Relaxed structures from a DFT study of the gas-phase oxidative addition NbCp(CO)3 + NH3 → NbH(NH2)Cp(CO)3

They can include metastable forms and fragments. Learned potentials proposed many of the starting structures.

A free molecule (8 C, 8 H, 1 N, 1 Nb and 3 O atoms, singlet), relaxed in ωB97X-D3(BJ):
21
pbc="F F F"
Nb 0.342 -0.362 0.095
C -0.927 1.344 1.131
H -0.761 1.626 2.169
C -1.839 0.358 0.66
H -2.5 -0.254 1.27
C -1.791 0.374 -0.775
H -2.385 -0.25 -1.442
C -0.884 1.38 -1.176
H -0.576 1.584 -2.199
C -0.324 1.96 -0.016
H 0.407 2.768 0.001
C 0.181 -1.14 2.035
O 0.133 -1.596 3.086
C -0.379 -2.272 -0.566
O -0.719 -3.307 -0.89
C 2.188 0.506 0.76
O 3.183 0.915 1.124
H 1.484 -1.659 0.597
N 1.423 -0.483 -1.741
H 2.389 -0.189 -1.794
H 1.355 -1.304 -2.328

The reactants' complex (8 C, 8 H, 1 N, 1 Nb and 3 O atoms, singlet), relaxed in ωB97X-D3(BJ):
21
pbc="F F F"
Nb 0.264 -0.284 -0.266
C -0.995 -1.099 1.635
H -0.96 -2.153 1.909
C -0.126 -0.087 2.121
H 0.686 -0.23 2.833
C -0.499 1.138 1.509
H -0.045 2.11 1.703
C -1.619 0.878 0.651
H -2.176 1.617 0.074
C -1.925 -0.505 0.742
H -2.729 -1.022 0.22
C -0.32 -0.822 -2.174
O -0.7 -1.151 -3.213
C 2.328 -0.275 -0.151
O 3.476 -0.288 -0.025
C 0.861 -2.238 -0.517
O 1.205 -3.329 -0.672
N 0.753 1.711 -1.447
H 1.379 1.486 -2.213
H -0.074 2.139 -1.847
H 1.215 2.404 -0.87
